Relaxed surfaces of InAsF6 (R-3)

Miller indices refer to the conventional cell with roughly a = 7.6 Å, c = 7.9 Å. A slab's termination, or an adsorbate's site, needn't be the most stable one. Unless it was free, the lattice is the bulk crystal's, which may come from another functional.

A (10-11) slab (6 As, 36 F and 6 In atoms), relaxed in r2SCAN with the first 22 atoms held:
48
Lattice="6.6252 0 0 0 7.4481 0 0 0 29.0609" pbc="T T F"
F 3.666 0.35 11.692
F 0.353 4.074 11.692
As 2.002 0 12.077
As 5.314 3.724 12.077
F 3.65 3.375 12.462
F 0.338 7.099 12.462
F 5.838 2.36 13.028
F 2.525 6.084 13.028
F 2.132 1.014 13.489
F 5.445 4.738 13.489
In 4.877 0 14.53
In 1.565 3.724 14.53
F 4.31 2.71 15.572
F 0.997 6.434 15.572
F 0.604 1.364 16.033
F 3.917 5.088 16.033
F 2.792 0.35 16.599
F 6.104 4.074 16.599
As 1.128 0 16.984
As 4.44 3.724 16.984
F 2.776 3.375 17.369
F 6.089 7.099 17.369
F 2.316 7.327 5.044
As 1.519 0.714 6.335
F 0.481 6.808 6.699
F 2.734 0.309 7.496
F 0.333 1.439 8.491
F 6.539 4.573 8.812
In 5.39 6.596 8.911
F 2.726 3.475 9.496
In 0.85 2.995 9.641
F 5.377 2.677 10.645
F 1.844 6.536 10.634
F 4.832 5.063 11.115
F 1.452 1.471 11.191
F 4.991 2.253 17.87
F 1.61 6.109 17.946
F 1.065 1.047 18.416
F 4.598 4.636 18.427
In 5.592 0.729 19.42
F 3.716 0.249 19.565
In 1.052 4.576 20.149
F 6.528 6.6 20.248
F 6.109 2.285 20.57
F 3.708 3.415 21.565
F 5.961 4.364 22.362
As 4.924 3.01 22.726
F 4.126 3.845 24.017

A (10-11) slab (3 As, 18 F and 3 In atoms), relaxed in r2SCAN with the first 8 atoms held:
24
Lattice="4.9842 0 0 -0.5809 4.9502 0 0 0 28.0193" pbc="T T F"
In 3.822 4.297 12.077
F 2.001 0.724 13.119
F -0.037 2.011 13.579
F 2.175 2.971 14.145
As 1.33 1.496 14.53
F 0.486 0.02 14.916
F 2.697 0.98 15.482
F 0.659 2.267 15.942
In 4.121 4.575 7.05
F 2.82 1.272 7.695
F 0.866 2.805 7.758
F 3.002 3.463 8.918
F 0.779 0.64 9.021
As 1.892 2.049 9.033
F 2.93 1.289 10.196
F 0.965 2.835 10.269
In 3.006 3.348 17.609
F 0.808 4.882 17.965
F 4.33 1.18 18.385
F 1.522 2.141 19.063
As 0.678 0.629 19.436
F 4.187 4.069 19.626
F 2.005 0.039 20.321
F -0.073 1.329 20.779
